Relaxed structures: Fm-3m Ag(110) on R3m BaTiO3(11-20)

2 cells of Ag(110) on 1 of BaTiO3(11-20), with [001] along [1-10-1]; the film is strained by −1.8% and −2.1% in the plane and +2.2% along its normal. The learned potential PET-MAD placed the film on the substrate, for up to three pairs of terminations. DFT then relaxed up to 6 Å on each side of the interface, with the rest of the substrate held and the rest of the film rigid, and the same atoms of each slab alone.

The interface (Ag16Ba7O21Ti7), relaxed in r2SCAN+rVV10:
51
Lattice="4.0016 0 0 0.0153 5.6645 0 0 0 44.8" pbc="T T F"
O 1.975 4.232 6.696
Ba 3.998 5.642 7.728
O 3.96 2.667 7.871
Ti 2.004 3.031 7.951
O 1.957 1.244 9.211
O 1.97 4.158 9.362
Ti 2.058 0.079 10.669
Ba 4.006 2.823 10.726
O 3.941 5.612 10.673
O 1.961 1.338 12.09
O 1.969 4.17 12.126
O 3.941 2.771 13.521
Ti 2.047 2.886 13.521
Ba 4.014 5.661 13.521
O 1.969 4.17 14.917
O 1.961 1.338 14.953
Ti 2.039 0.054 16.348
Ba 4.007 2.829 16.348
O 3.949 5.604 16.348
O 1.961 1.338 17.744
O 1.969 4.17 17.779
O 3.941 2.771 19.175
Ti 2.047 2.886 19.175
Ba 4.014 5.661 19.175
O 1.966 4.16 20.561
O 1.963 1.332 20.651
Ti 2.058 0.025 22.023
Ba 0.007 2.781 21.969
O 3.935 5.575 22.028
O 1.969 4.101 23.343
O 1.939 1.19 23.514
Ti 2.05 2.894 24.698
O 3.93 2.629 24.751
Ba 4.002 5.569 25.003
O 1.948 4.073 26.048
Ag 1.974 2.477 27.84
Ag 1.987 5.367 27.981
Ag 3.972 1.098 29.292
Ag 3.981 3.907 29.354
Ag 1.976 2.486 30.792
Ag 1.983 5.324 30.826
Ag 3.973 1.07 32.269
Ag 3.981 3.896 32.289
Ag 1.976 2.48 33.769
Ag 1.984 5.313 33.769
Ag 3.971 1.066 35.231
Ag 3.979 3.898 35.231
Ag 1.973 2.479 36.746
Ag 1.98 5.311 36.746
Ag 3.967 1.062 38.124
Ag 3.975 3.895 38.124

The strained slab of Fm-3m Ag(110) alone (Ag16), relaxed in r2SCAN+rVV10:
16
Lattice="4.0016 0 0 0.0153 5.6645 0 0 0 24" pbc="T T F"
Ag 1.975 2.452 6.904
Ag 1.984 5.284 6.903
Ag 3.975 1.035 8.283
Ag 3.983 3.866 8.286
Ag 1.981 2.448 9.801
Ag 1.984 5.281 9.8
Ag 3.977 1.036 11.261
Ag 3.984 3.868 11.261
Ag 1.98 2.451 12.741
Ag 1.988 5.283 12.741
Ag 3.975 1.036 14.203
Ag 3.982 3.869 14.203
Ag 1.976 2.449 15.718
Ag 1.984 5.281 15.718
Ag 3.971 1.032 17.096
Ag 3.978 3.865 17.096
